Relaxed structures: NaSrBi

Films of NaSrBi with (10-10) faces were cut to different thicknesses. Each has the bulk's composition, and bare surfaces. Indices refer to the conventional cell of the ordered crystal (P-62m). The in-plane lattice was held at the bulk's, and all atoms relaxed.

NaSrBi (P-62m), relaxed in PBEsol (our DFT code):
{"group": "P-62m", "cell": {"a": 8.305, "c": 4.919}, "sites": [["Bi", "1b", 0, 0, 0.5], ["Bi", "2c", "1/3", "2/3", 0], ["Na", "3f", 0, 0.2411, 0], ["Sr", "3g", 0, 0.5813, 0.5]]}

NaSrBi (P-62m), relaxed in r2SCAN (our DFT code):
{"group": "P-62m", "cell": {"a": 8.39, "c": 4.953}, "sites": [["Bi", "1b", 0, 0, 0.5], ["Bi", "2c", "1/3", "2/3", 0], ["Na", "3f", 0, 0.241, 0], ["Sr", "3g", 0, 0.5825, 0.5]]}

NaSrBi (P-62m), relaxed in WC (SIESTA):
{"group": "P-62m", "cell": {"a": 8.33, "c": 4.931}, "sites": [["Bi", "1b", 0, 0, 0.5], ["Bi", "2c", "1/3", "2/3", 0], ["Na", "3f", 0, 0.2408, 0], ["Sr", "3g", 0, 0.581, 0.5]]}

The (10-10) surface of NaSrBi (P-62m), 14.4 Å film, relaxed in HSE06 (our DFT code):
18
Lattice="8.3936 0 0 0 4.952 0 0 0 26.2156" pbc="T T F"
Sr 2.062 2.476 6.642
Bi 0.095 0 7.141
Na 5.418 0 7.65
Bi 4.203 2.476 9.337
Na 2.195 0 9.522
Sr 7.7 2.476 9.477
Na 5.231 0 11.17
Bi 0.007 0 11.958
Sr 2.466 2.476 12.482
Sr 6.663 2.476 13.733
Bi 4.203 0 14.257
Na 1.034 0 15.046
Na 6.392 0 16.694
Sr 3.504 2.476 16.738
Bi 0.006 2.476 16.879
Na 1.221 0 18.565
Bi 4.292 0 19.074
Sr 6.259 2.476 19.573

The (10-10) surface of NaSrBi (P-62m), 14.4 Å film, relaxed in PBEsol (our DFT code):
18
Lattice="8.3052 0 0 0 4.9188 0 0 0 26.2156" pbc="T T F"
Sr 2.058 2.459 6.705
Bi 0.1 0 7.204
Na 5.344 0 7.674
Bi 4.155 2.459 9.384
Sr 7.624 2.459 9.516
Na 2.171 0 9.572
Na 5.178 0 11.188
Bi 0.006 0 11.969
Sr 2.434 2.459 12.5
Sr 6.587 2.459 13.715
Bi 4.158 0 14.247
Na 1.025 0 15.027
Na 6.323 0 16.644
Sr 3.471 2.459 16.7
Bi 0.002 2.459 16.832
Na 1.191 0 18.542
Bi 4.252 0 19.012
Sr 6.21 2.459 19.511

The (10-10) surface of NaSrBi (P-62m), 14.4 Å film, relaxed in r2SCAN (our DFT code):
18
Lattice="8.3909 0 0 0 4.9531 0 0 0 26.2156" pbc="T T F"
Sr 2.06 2.477 6.635
Bi 0.096 0 7.152
Na 5.415 0 7.646
Bi 4.2 2.477 9.343
Na 2.198 0 9.523
Sr 7.694 2.477 9.481
Na 5.231 0 11.174
Bi 0.008 0 11.956
Sr 2.466 2.477 12.482
Sr 6.662 2.477 13.734
Bi 4.203 0 14.259
Na 1.035 0 15.042
Na 6.393 0 16.692
Sr 3.499 2.477 16.734
Bi 0.005 2.477 16.873
Na 1.22 0 18.57
Bi 4.292 0 19.063
Sr 6.256 2.477 19.58

The (10-10) surface of NaSrBi (P-62m), 14.4 Å film, relaxed in WC (SIESTA):
18
Lattice="8.3301 0 0 0 4.9315 0 0 0 26.2156" pbc="T T F"
Sr 2.069 2.466 6.707
Bi 0.098 0 7.156
Na 5.365 0 7.661
Bi 4.167 2.466 9.373
Sr 7.653 2.466 9.498
Na 2.166 0 9.551
Na 5.192 0 11.178
Bi 0.005 0 11.964
Sr 2.441 2.466 12.498
Sr 6.606 2.466 13.717
Bi 4.17 0 14.251
Na 1.027 0 15.038
Na 6.331 0 16.665
Sr 3.488 2.466 16.717
Bi 0.002 2.466 16.842
Na 1.2 0 18.555
Bi 4.263 0 19.059
Sr 6.234 2.466 19.509

The (10-10) surface of NaSrBi (P-62m), 21.6 Å film, relaxed in HSE06 (our DFT code):
27
Lattice="8.3936 0 0 0 4.952 0 0 0 33.4082" pbc="T T F"
Sr 2.066 2.476 6.604
Bi 0.096 0 7.092
Na 5.418 0 7.63
Bi 4.197 2.476 9.323
Sr 7.7 2.476 9.432
Na 2.188 0 9.483
Na 5.221 0 11.149
Bi 0 0 11.896
Sr 2.44 2.476 12.47
Sr 6.662 2.476 13.683
Bi 4.203 0 14.268
Na 1.02 0 14.961
Na 6.385 0 16.704
Bi 0.014 2.476 16.704
Sr 3.511 2.476 16.704
Na 1.02 0 18.447
Bi 4.203 0 19.14
Sr 6.662 2.476 19.725
Sr 2.44 2.476 20.939
Bi 0 0 21.512
Na 5.221 0 22.259
Na 2.188 0 23.925
Sr 7.7 2.476 23.976
Bi 4.197 2.476 24.085
Na 5.418 0 25.778
Bi 0.096 0 26.316
Sr 2.066 2.476 26.804

The (10-10) surface of NaSrBi (P-62m), 21.6 Å film, relaxed in PBEsol (our DFT code):
27
Lattice="8.3052 0 0 0 4.9188 0 0 0 33.4082" pbc="T T F"
Sr 2.06 2.459 6.705
Bi 0.1 0 7.194
Na 5.343 0 7.693
Bi 4.147 2.459 9.408
Sr 7.622 2.459 9.51
Na 2.163 0 9.57
Na 5.167 0 11.208
Bi 8.304 0 11.947
Sr 2.41 2.459 12.526
Sr 6.587 2.459 13.706
Bi 4.16 0 14.295
Na 1.012 0 14.979
Na 6.317 0 16.704
Bi 0.016 2.459 16.704
Sr 3.486 2.459 16.704
Na 1.012 0 18.429
Bi 4.16 0 19.113
Sr 6.587 2.459 19.702
Sr 2.41 2.459 20.882
Bi 8.304 0 21.461
Na 5.167 0 22.2
Na 2.163 0 23.838
Sr 7.622 2.459 23.898
Bi 4.147 2.459 24
Na 5.343 0 25.716
Bi 0.1 0 26.214
Sr 2.06 2.459 26.703

The (10-10) surface of NaSrBi (P-62m), 21.6 Å film, relaxed in r2SCAN (our DFT code):
27
Lattice="8.3909 0 0 0 4.9531 0 0 0 33.4082" pbc="T T F"
Sr 2.063 2.477 6.598
Bi 0.097 0 7.105
Na 5.414 0 7.626
Bi 4.194 2.477 9.33
Sr 7.693 2.477 9.438
Na 2.19 0 9.486
Na 5.221 0 11.154
Bi 0.001 0 11.897
Sr 2.441 2.477 12.469
Sr 6.66 2.477 13.684
Bi 4.202 0 14.27
Na 1.022 0 14.959
Na 6.381 0 16.704
Bi 0.015 2.477 16.704
Sr 3.51 2.477 16.704
Na 1.022 0 18.449
Bi 4.202 0 19.138
Sr 6.66 2.477 19.724
Sr 2.441 2.477 20.939
Bi 0.001 0 21.512
Na 5.221 0 22.254
Na 2.19 0 23.922
Sr 7.693 2.477 23.971
Bi 4.194 2.477 24.079
Na 5.414 0 25.782
Bi 0.097 0 26.303
Sr 2.063 2.477 26.81

The (10-10) surface of NaSrBi (P-62m), 21.6 Å film, relaxed in WC (SIESTA):
27
Lattice="8.3301 0 0 0 4.9315 0 0 0 33.4082" pbc="T T F"
Sr 2.076 2.466 6.698
Bi 0.1 0 7.132
Na 5.366 0 7.672
Bi 4.159 2.466 9.388
Na 2.157 0 9.538
Sr 7.653 2.466 9.479
Na 5.179 0 11.189
Bi 8.328 0 11.929
Sr 2.414 2.466 12.513
Sr 6.605 2.466 13.694
Bi 4.171 0 14.287
Na 1.011 0 14.975
Na 6.338 0 16.704
Bi 0.015 2.466 16.704
Sr 3.497 2.466 16.704
Na 1.011 0 18.433
Bi 4.171 0 19.121
Sr 6.605 2.466 19.714
Sr 2.414 2.466 20.895
Bi 8.328 0 21.479
Na 5.179 0 22.219
Na 2.157 0 23.87
Sr 7.653 2.466 23.929
Bi 4.159 2.466 24.02
Na 5.366 0 25.736
Bi 0.1 0 26.276
Sr 2.076 2.466 26.71
